Relaxed structures: CaGa on amorphous HfO2

The learned potential PET-MAD made the oxide and the electrode by melting and quenching. DFT then relaxed the atoms toward forces of 0.1 eV/Å.

A periodic stack of oxide and electrode (Ca20Ga19Hf42O84), relaxed in r2SCAN:
165
Lattice="10.5 0 0 0 10.5 0 0 0 24.8284" pbc="T T T"
O 6.982 1.617 0.042
O 9.79 0.869 0.159
Hf 8.414 6.165 0.21
O 4.096 4.352 0.315
Hf 3.098 2.547 0.417
O 1.543 6.603 0.367
Hf 6.376 3.535 0.708
Hf 5.554 0.433 0.885
Hf 5.801 7.546 1.02
O 4.381 9.25 0.989
O 8.278 4.264 1.151
O 1.688 9.083 1.238
O 7.054 9.514 1.198
O 9.673 8.814 1.442
O 3.863 6.876 1.486
O 2.293 1.149 1.62
O 4.88 2.29 1.607
O 9.893 6.114 1.599
Hf 0.32 0.123 1.754
Hf 0.11 4.225 1.836
O 7.555 6.955 1.924
O 2.182 3.709 1.99
O 5.714 4.836 2.285
Hf 0.71 7.525 2.252
O 0.019 2.251 2.465
Hf 3.739 5.124 2.493
O 8.899 0.201 2.877
O 5.565 0.263 2.937
O 7.215 2.705 2.882
Hf 8.034 8.809 2.905
O 5.705 8.135 3.075
Hf 3.993 9.366 3.209
O 1.222 5.649 3.299
Hf 7.447 4.817 3.36
Hf 2.118 2.059 3.526
O 1.019 0.278 3.666
O 9.393 4.124 3.787
O 2.235 8.319 3.813
Hf 8.926 1.912 3.874
O 9.855 8.092 3.932
Hf 5.508 2.052 4.044
O 3.777 3.415 3.965
O 3.549 0.721 4.236
O 4.258 6.13 4.219
O 7.666 6.467 4.442
O 6.225 4.117 4.858
O 7.475 8.973 4.898
O 7.236 1.412 5.055
O 1.058 2.93 5.081
Hf 0.616 4.871 5.113
Hf 5.949 7.398 5.151
O 4.407 8.878 5.178
Hf 0.512 9.587 5.209
O 9.677 0.861 5.499
Hf 2.901 7.243 5.601
Hf 4.441 4.438 5.828
Hf 8.996 7.366 5.817
O 2.42 5.219 5.946
O 4.751 2.125 6.051
O 0.975 7.677 6.086
O 9.683 5.543 6.337
Hf 7.873 0.001 6.356
Hf 3.99 0.17 6.397
O 1.835 10.427 6.403
O 4.764 6.469 6.552
O 9.478 9.171 6.623
O 7.295 7.277 6.9
O 5.921 10.261 7.013
Ca 0.618 1.789 7.167
Ca 5.962 2.053 8.152
Ca 1.585 8.707 8.331
Ca 8.17 5.518 8.373
Ca 5.435 8.158 8.364
Ga 3.393 0.869 9.209
Ca 3.562 4.343 9.385
Ca 8.795 0.889 10.05
Ga 1.307 2.226 10.285
Ga 0.857 6.222 10.285
Ga 10.024 4.013 10.376
Ga 7.175 3.745 10.706
Ga 10.097 8.347 10.749
Ga 6.246 6.164 10.791
Ga 3.761 6.914 10.822
Ga 7.465 8.382 10.796
Ga 3.577 9.41 11.03
Ga 5.982 10.454 10.956
Ga 1.115 10.298 11.133
Ga 1.869 4.445 11.989
Ca 3.709 1.657 12.299
Ca 8.785 5.944 12.501
Ga 6.963 1.887 12.598
Ca 10.288 2.342 13.034
Ca 1.845 7.692 12.98
Ca 5.54 8.407 13.253
Ca 4.997 4.812 13.37
Ca 8.976 9.433 13.608
Ga 2.108 3.799 14.505
Ga 5.574 2.222 14.989
Ga 8.21 1.465 15.092
Ga 7.711 7.127 15.175
Ca 2.555 1.097 15.826
Ga 10.463 2.908 16.002
Ca 0.293 6.1 15.99
Ca 7.661 4.24 16.245
Ca 6.16 10.011 16.529
Ca 4.037 4.141 16.972
Ca 9.454 0.387 17.656
O 2.98 2.064 17.92
O 10.214 7.25 17.856
Hf 8.126 7.202 17.985
O 7.759 9.264 18.027
O 7.148 5.383 18.104
Hf 1.125 3.008 18.536
O 5.284 0.057 18.746
O 1.539 4.963 18.825
O 4.534 4.496 19.199
O 9.964 2.42 19.361
Hf 3.925 1.294 19.547
O 6.56 7.511 19.484
Hf 0.592 6.712 19.582
Hf 6.833 9.652 19.784
O 8.846 0.157 19.924
Hf 6.233 5.483 19.887
O 9.101 6.378 19.956
O 2.671 6.88 20.074
O 2.402 2.841 20.311
O 7.567 3.983 20.529
O 2.775 10.424 20.461
Hf 2.971 4.815 20.554
Hf 8.525 2.124 20.715
O 0.702 8.509 20.662
O 6.689 1.163 20.831
O 4.939 8.772 21.247
Hf 2.919 8.467 21.265
O 0.644 5.477 21.366
O 4.702 5.622 21.405
O 7.837 8.938 21.49
Hf 9.834 9.711 21.508
O 4.367 1.698 21.567
Hf 8.923 5.269 21.581
O 0.545 0.835 22.009
O 7.095 6.169 21.971
O 9.491 3.353 22.124
Hf 2.672 0.925 22.371
Hf 6.362 8.026 22.484
O 8.517 1.034 22.68
Hf 6.054 1.464 22.765
O 2.856 4.586 22.759
O 2.258 7.251 22.842
O 2.801 9.617 23.122
O 5.986 3.463 23.377
Hf 4.839 5.18 23.352
Hf 1.171 5.607 23.39
O 9.588 5.974 23.4
O 9.763 9.095 23.359
Hf 10.288 2.112 23.489
O 6.318 10.046 23.518
O 1.814 2.078 23.763
O 4.79 7.315 23.861
O 4.291 1.262 24.099
O 7.479 7.865 24.252
Hf 8.324 9.958 24.348
O 0.348 3.913 24.652
Hf 2.867 8.104 24.669
O 6.415 5.579 24.775

A periodic stack of oxide and electrode (Ca20Ga19Hf42O84), relaxed in r2SCAN:
165
Lattice="10.5 0 0 0 10.5 0 0 0 24.5245" pbc="T T T"
O 10.332 2.127 0.169
O 2.673 4.538 0.19
Hf 0.744 3.947 0.271
O 0.223 9.008 0.336
Hf 0.962 0.418 0.358
O 6.829 8.909 0.398
O 8.231 0.466 0.494
O 2.685 7.406 0.51
Hf 7.047 3.741 0.586
Hf 4.333 5.711 0.63
O 8.857 7.321 0.571
O 6.482 5.686 0.688
O 5.171 1.251 1.254
Hf 3.563 2.794 1.31
Hf 0.705 7.286 1.306
Hf 7.075 7.342 1.647
Hf 3.812 8.958 1.761
O 2.305 10.314 1.766
O 4.969 7.274 1.868
Hf 8.919 1.835 1.981
O 1.685 3.088 2.033
O 9.766 3.858 1.983
O 0.056 0.619 2.2
O 4.228 4.513 2.321
O 7.098 3.029 2.469
O 0.789 5.899 2.898
O 10.176 8.284 2.895
O 2.304 8.098 2.982
O 7.645 0.521 3.157
Hf 5.754 1.297 3.243
O 3.931 2.242 3.337
O 7.798 5.943 3.341
O 4.695 9.903 3.292
O 6.974 8.327 3.412
Hf 0.971 9.852 3.451
Hf 0.594 3.772 3.646
O 9.361 2.47 4.012
Hf 9.729 6.805 4.231
Hf 7.938 3.997 4.292
Hf 2.53 6.661 4.406
Hf 4.201 3.93 4.458
O 2.317 4.64 4.559
O 4.663 5.946 4.587
O 6.106 3.011 4.725
Hf 7.845 9.708 4.687
O 9.891 10.273 4.755
O 9.768 4.883 4.895
Hf 6.471 6.863 4.888
O 2.325 10.338 4.878
O 5.87 0.496 5.161
O 1.045 2.415 5.268
O 0.841 7.216 5.319
Hf 4.29 9.566 5.345
O 8.517 7.847 5.441
O 7.193 5.3 5.8
O 3.311 7.888 5.769
O 6.079 8.551 5.934
Hf 9.832 1.493 5.997
O 8.28 2.963 6.196
O 3.904 2.994 6.315
O 8.023 0.343 6.424
Hf 2.479 1.523 6.471
Hf 6.618 1.889 6.489
Ca 1.363 8.704 6.883
O 3.797 0.046 6.999
O 0.755 0.489 7.084
Ca 8.808 4.989 7.378
Ca 7.608 8.982 7.889
Ca 4.06 3.661 8.745
Ga 6.632 1.744 9.136
Ga 9.084 2.466 9.205
Ca 4.399 10.396 9.159
Ca 0.527 0.318 9.31
Ga 10.106 7.673 9.314
Ga 7.778 6.763 9.927
Ga 7.311 4.168 10.046
Ca 0.002 4.733 10.656
Ga 5.828 8.136 10.685
Ca 2.505 7.538 10.863
Ga 5.508 2.606 11.249
Ca 7.685 0.016 11.31
Ga 10.138 1.776 11.679
Ga 2.937 4.708 11.768
Ca 2.81 1.103 11.979
Ca 6.105 5.616 12.431
Ga 7.962 2.949 12.456
Ca 9.431 7.774 12.561
Ga 1.246 3.212 13.24
Ga 5.889 1.43 13.498
Ga 4.198 3.414 13.502
Ga 0.987 5.785 13.483
Ca 5.197 8.977 13.672
Ga 9.147 4.757 13.768
Ca 9.512 1.032 14.384
Ga 7.94 8.975 14.873
Ca 3.459 5.695 15.267
Ca 6.853 3.731 15.464
Ga 6.435 6.709 15.463
Ca 3.355 1.576 15.643
Ga 0.489 3.828 15.593
Ga 6.7 0.696 15.829
Ca 9.426 6.473 16.365
O 3.454 5.123 17.585
O 0.946 6.675 17.643
Ca 9.522 1.948 17.836
Ca 6.932 8.646 17.76
O 3.662 1.533 17.887
Hf 1.576 4.825 18.041
O 0.473 0.149 18.085
Hf 5.744 1.686 18.151
Hf 0.563 8.596 18.262
O 9.062 7.832 18.384
Hf 5.185 5.641 18.509
O 6.021 3.724 18.561
O 5.043 7.646 18.665
O 2.495 9.247 18.712
O 1.155 2.822 18.865
Hf 2.072 1.003 18.99
O 7.653 1.682 19.053
O 5.782 10.336 19.137
O 9.285 3.902 19.214
Hf 4.235 9.148 19.672
O 7.035 5.947 19.813
Hf 7.496 3.681 20.126
O 1.511 4.976 20.124
O 0.34 8.244 20.188
O 4.261 5.63 20.429
Hf 8.802 7.405 20.359
O 9.201 10.365 20.398
O 3.399 0.436 20.473
O 7.125 8.525 20.504
Hf 7.299 0.202 20.604
Hf 0.132 3.454 20.7
O 1.043 1.351 20.998
O 6.266 2.058 20.957
O 9.43 5.661 21.285
O 8.885 2.722 21.509
Hf 5.875 6.634 21.486
O 4.479 8.343 21.493
Hf 0.205 9.8 21.517
O 6.426 4.544 21.808
Hf 2.621 5.204 21.751
O 3.44 3.216 21.868
Hf 2.797 1.29 22.245
O 1.905 6.959 22.258
O 9.512 8.262 22.335
Hf 5.355 3.011 22.442
O 0.941 3.979 22.569
O 7.369 6.916 22.744
O 7.407 10.432 22.653
O 4.681 0.992 22.837
O 2.012 9.877 22.782
O 4.392 6.291 23.108
Hf 3.195 8.148 23.095
O 10.01 0.225 23.181
Hf 9.086 6.003 23.21
Hf 8.721 1.918 23.443
O 6.745 2.209 23.742
O 8.655 4.171 23.83
Hf 8.726 9.155 24.037
Hf 5.982 0.197 24.201
O 2.421 1.767 24.259
O 4.351 9.381 24.391
O 5.007 3.727 24.475
O 0.276 5.88 24.479

A periodic stack of oxide and electrode (Ca20Ga19Hf42O84), relaxed in r2SCAN:
165
Lattice="10.5 0 0 0 10.5 0 0 0 24.5868" pbc="T T T"
Hf 8.586 4.768 0.044
Hf 8.45 9.635 0.138
Hf 5.822 1.666 0.163
Hf 5.739 6.897 0.392
O 9.867 8.098 0.469
O 2.103 0.397 0.551
O 1.659 5.449 0.856
O 4.622 0.258 1.027
O 6.979 8.563 1.076
O 7.397 0.758 1.231
O 1.791 8.279 1.187
O 4.378 5.461 1.293
O 7.154 5.599 1.345
O 0.178 2.286 1.626
O 4.462 8.167 1.593
O 5.749 2.772 1.784
O 9.614 4.793 1.777
O 9.589 10.204 1.835
O 2.846 2.801 2.064
Hf 2.951 6.833 2.127
Hf 1.035 4.073 2.345
Hf 2.873 0.782 2.533
Hf 0.023 8.512 2.453
Hf 6.04 9.699 2.549
Hf 8.792 1.377 2.693
Hf 4.552 3.936 2.786
O 1.473 9.931 3.131
O 2.761 5.02 3.22
Hf 7.997 5.237 3.186
O 1.009 6.845 3.186
O 8.853 7.094 3.306
O 8.432 3.232 3.534
O 4.312 10.305 3.556
O 7.524 0.163 3.765
O 5.984 5.163 3.853
O 5.993 8.366 3.92
O 3.365 7.269 4.203
O 2.295 1.491 4.447
O 0.639 4.254 4.351
O 9.856 1.248 4.464
O 9.966 9.088 4.485
O 4.342 3.33 4.681
Hf 1.842 6.048 4.883
Hf 1.051 10.474 5.081
O 8.66 5.265 5.245
Hf 4.497 8.807 5.156
Hf 9.255 7.253 5.283
Hf 9.536 3.227 5.431
Hf 8.461 10.364 5.623
Hf 5.086 5.192 5.711
Hf 2.703 2.863 5.903
O 2.519 9.395 5.92
O 0.565 6.976 6.125
O 7.989 1.839 6.182
O 3.022 4.937 6.151
O 5.737 10.258 6.161
O 5.152 7.16 6.313
O 8.067 8.446 6.281
O 0.73 2.575 6.481
O 10.284 10.322 6.744
O 6.088 3.983 6.831
Hf 6.005 1.629 6.92
O 3.94 2.179 7.242
Ca 1.312 8.59 7.732
Ca 6.374 8.51 7.8
Ca 9.899 1.529 8.308
Ca 7.539 4.636 8.391
Ga 6.787 0.771 9.319
Ca 4.087 2.887 9.54
Ga 4.151 10.182 9.528
Ca 0.562 5.53 10.315
Ga 9.459 8.237 10.301
Ga 3.392 7.344 10.442
Ga 5.476 5.702 10.482
Ga 8.777 0.155 10.992
Ca 1.533 9.906 11.115
Ga 8.122 6.266 11.198
Ga 10.36 2.294 11.341
Ca 6.317 8.734 11.264
Ca 7.38 3.072 11.518
Ga 4.232 0.778 11.946
Ga 3.317 4.955 11.941
Ga 2.234 2.502 12.113
Ga 1.742 7.25 12.779
Ga 3.775 8.893 13.026
Ga 6.752 0.62 13.224
Ca 9.192 8.639 13.401
Ca 10.056 4.649 13.61
Ca 5.992 5.973 13.57
Ga 9.378 1.417 13.697
Ca 4.52 2.811 14.139
Ga 6.053 8.891 14.294
Ga 2.76 5.283 14.505
Ga 7.54 3.054 14.607
Ca 1.748 0.375 14.679
Ga 0.852 7.235 15.189
Ca 3.72 7.753 16.086
Ca 6.256 0.515 16.34
O 2.074 0.629 16.923
Ca 8.621 7.189 16.875
Ca 9.176 1.91 17.118
Ca 5.956 4.191 17.082
Ca 1.092 4.747 17.283
Hf 3.408 1.649 18.083
O 3.309 8.816 18.071
Hf 1.373 9.635 18.142
O 7.647 0.616 18.162
O 2.733 3.498 18.163
O 10.035 8.518 18.211
O 5.019 0.401 18.295
O 9.807 5.811 18.285
O 7.063 8.339 18.546
O 10.264 0.442 18.634
O 10.284 3.147 18.691
O 7.441 3.181 18.703
O 5.002 5.215 18.989
Hf 5.003 9.048 19.108
O 1.919 5.906 19.351
Hf 6.443 6.55 19.384
Hf 8.61 9.766 19.35
Hf 6.3 1.712 19.497
Hf 8.787 4.456 19.454
O 2.133 0.627 19.617
Hf 0.241 7.064 19.601
Hf 3.286 4.547 19.759
Hf 0.316 1.767 20.117
O 4.237 2.198 20.104
O 1.398 8.692 20.097
O 6.57 10.269 20.384
O 9.175 8.117 20.597
O 9.134 0.679 20.888
O 1.732 3.36 20.893
O 4.221 9.04 20.917
O 7.338 5.187 20.965
O 9.978 5.689 20.95
O 9.538 3.155 21.184
O 6.538 7.582 21.191
O 6.736 2.544 21.388
Hf 2.409 9.811 21.442
O 4.091 4.278 21.672
Hf 8.351 6.886 21.987
O 1.42 1.074 22.123
Hf 3.333 2.28 22.059
Hf 6.081 9.347 22.174
Hf 0.458 4.346 22.272
Hf 6.082 4.323 22.445
Hf 8.414 1.859 22.462
O 3.897 0.361 22.696
O 1.863 5.796 22.738
O 7.929 8.604 23.016
O 1.938 8.718 23.093
O 6.92 0.485 23.278
O 4.962 5.78 23.425
O 7.302 5.866 23.461
O 9.87 5.909 23.469
O 4.665 2.943 23.607
O 1.977 3.226 23.554
O 9.854 3.257 23.662
O 5.073 8.485 23.675
O 9.586 0.656 23.764
O 7.301 3.236 23.858
Hf 3.248 4.975 23.985
Hf 1.056 7.156 24.142
Hf 0.76 1.629 24.332
Hf 3.408 9.241 24.566
